Relaxed structures: Mg0.125Zn0.875O/Cd0.1875Zn0.8125O on ZnO(0001)

Each layer is strained to the substrate's lattice, and an alloy is one quasirandom cell.

A superlattice of the two layers (Cd6Mg4O48Zn38), relaxed in r2SCAN:
96
Lattice="6.456 0 0 -3.228 5.5911 0 0 0 31.9445" pbc="T T T"
O 0 3.745 0.611
O 1.606 0.91 0.661
O 4.85 0.91 0.661
O 3.228 3.727 0.844
Mg 0 1.871 1.232
Zn 3.228 1.819 1.309
Zn -1.582 4.666 1.359
Zn 1.582 4.665 1.359
O 0.001 1.886 3.198
O 3.229 1.836 3.275
O -1.588 4.646 3.31
O 1.59 4.645 3.31
Zn 1.585 0.935 3.893
Zn 4.872 0.935 3.893
Mg 0.001 3.703 3.928
Zn 3.229 3.714 3.881
O 1.606 0.903 5.856
O 4.853 0.904 5.856
O 0.002 3.688 5.867
O 3.23 3.693 5.852
Zn 0.002 1.833 6.523
Zn 3.23 1.828 6.485
Zn -1.613 4.626 6.493
Zn 1.617 4.626 6.493
O 3.229 1.83 8.448
O 0.001 1.831 8.481
O -1.615 4.631 8.452
O 1.616 4.631 8.452
Zn 1.625 0.897 9.099
Zn 4.833 0.897 9.099
Zn 0.001 3.707 9.086
Zn 3.229 3.694 9.08
O 0.001 3.696 11.045
O 3.229 3.702 11.038
O 1.609 0.914 11.059
O 4.848 0.914 11.059
Mg 0.001 1.845 11.656
Zn 3.229 1.841 11.692
Zn -1.612 4.633 11.677
Zn 1.613 4.633 11.677
O 0 1.9 13.601
O -1.605 4.64 13.634
O 1.605 4.64 13.634
O 3.228 1.889 13.658
Zn 1.592 0.93 14.216
Zn 4.865 0.93 14.216
Mg 0 3.735 14.281
Zn 3.228 3.759 14.311
O 1.593 0.835 16.15
O 4.862 0.835 16.15
O 0 3.816 16.228
O 3.228 3.859 16.287
Zn -1.586 4.676 16.943
Zn 1.586 4.676 16.943
Cd 0 1.863 17.146
Cd 3.228 1.855 17.07
O -1.494 4.769 18.927
O 1.493 4.769 18.927
O 3.227 1.78 19.232
O -0.001 1.883 19.322
Zn -0.001 3.802 19.749
Cd 3.227 3.84 19.811
Zn 1.621 0.91 19.85
Zn 4.834 0.91 19.85
O -0.001 3.763 21.733
O 1.614 0.918 21.819
O 4.84 0.918 21.819
O 3.227 3.735 21.971
Zn -0.001 1.897 22.397
Zn 3.227 1.847 22.479
Zn -1.586 4.66 22.496
Zn 1.585 4.66 22.496
O -0.001 1.903 24.373
O -1.604 4.662 24.445
O 1.601 4.662 24.445
O 3.227 1.89 24.452
Zn 1.594 0.952 25.026
Zn 4.86 0.951 25.026
Zn -0.001 3.734 25.101
Zn 3.227 3.759 25.09
O 1.58 0.847 26.957
O 4.874 0.847 26.957
O -0.001 3.819 27.056
O 3.227 3.86 27.068
Zn -1.599 4.682 27.739
Zn 1.597 4.682 27.739
Cd 3.227 1.86 27.86
Cd -0.001 1.868 27.98
O -1.497 4.76 29.727
O 1.496 4.76 29.727
O 3.227 1.782 30.022
O -0.001 1.89 30.153
Zn 1.627 0.901 30.64
Zn 4.827 0.901 30.641
Zn -0.001 3.816 30.574
Cd 3.227 3.836 30.627

A superlattice of the two layers (Cd4Mg3O48Zn41), relaxed in r2SCAN:
96
Lattice="6.456 0 0 -3.228 5.5911 0 0 0 31.9445" pbc="T T T"
O 3.228 1.827 0.649
O 0 1.868 0.597
O -1.591 4.635 0.666
O 1.591 4.634 0.666
Zn 1.592 0.915 1.278
Zn 4.864 0.915 1.278
Mg 0 3.698 1.298
Zn 3.228 3.707 1.259
O 0 3.687 3.249
O 3.228 3.695 3.239
O 1.605 0.903 3.251
O 4.851 0.903 3.251
Zn 0 1.835 3.93
Zn 3.228 1.831 3.882
Zn -1.613 4.624 3.89
Zn 1.613 4.624 3.89
O 0.001 1.833 5.895
O 3.229 1.831 5.856
O -1.614 4.626 5.861
O 1.615 4.626 5.861
Zn 1.625 0.894 6.514
Zn 4.832 0.894 6.514
Zn 0.001 3.708 6.522
Zn 3.229 3.693 6.51
O 1.608 0.911 8.483
O 4.849 0.911 8.483
O 0.001 3.695 8.493
O 3.229 3.702 8.48
Mg 0 1.836 9.102
Zn 3.228 1.832 9.128
Zn -1.612 4.64 9.129
Zn 1.614 4.64 9.129
O 0 1.883 11.055
O 3.228 1.866 11.1
O -1.604 4.654 11.101
O 1.606 4.654 11.101
Zn 1.592 0.938 11.725
Zn 4.865 0.938 11.725
Mg 0.001 3.72 11.727
Zn 3.229 3.739 11.749
O 1.597 0.95 13.693
O 4.86 0.95 13.693
O 0 3.722 13.68
O 3.228 3.741 13.729
Zn 3.228 1.854 14.329
Zn -1.593 4.678 14.333
Zn 1.594 4.679 14.333
Zn 0 1.881 14.394
O 3.228 1.758 16.287
O -1.504 4.748 16.288
O 1.503 4.748 16.288
O 0 1.882 16.378
Zn 1.619 0.953 17.034
Zn 4.837 0.953 17.034
Zn 0 3.752 17.019
Cd 3.228 3.751 17.089
O 1.619 0.953 19.024
O 4.837 0.953 19.024
O 0 3.753 19.005
O 3.228 3.748 19.252
Zn 0 1.893 19.676
Zn 3.228 1.855 19.748
Zn -1.582 4.694 19.731
Zn 1.582 4.694 19.732
O 0 1.904 21.652
O 3.228 1.894 21.721
O -1.602 4.678 21.694
O 1.601 4.677 21.695
Zn 1.599 0.955 22.314
Zn 4.857 0.955 22.314
Zn 3.228 3.771 22.349
Zn -0.001 3.749 22.362
O 1.587 0.85 24.249
O 4.868 0.85 24.249
O 0 3.829 24.329
O 3.228 3.863 24.341
Zn -1.599 4.683 25.036
Zn 1.599 4.683 25.036
Cd 3.227 1.871 25.171
Cd -0.001 1.877 25.261
O -1.5 4.755 27.038
O 1.499 4.755 27.038
O 3.228 1.773 27.339
O 0 1.884 27.442
Zn 0 3.802 27.885
Zn 1.62 0.901 27.963
Zn 4.835 0.901 27.963
Cd 3.228 3.828 27.955
O 1.613 0.904 29.941
O 4.843 0.904 29.941
O 0 3.748 29.884
O 3.228 3.718 30.125
Zn 3.228 1.82 30.622
Zn 0 1.873 30.555
Zn -1.588 4.657 30.649
Zn 1.588 4.657 30.649
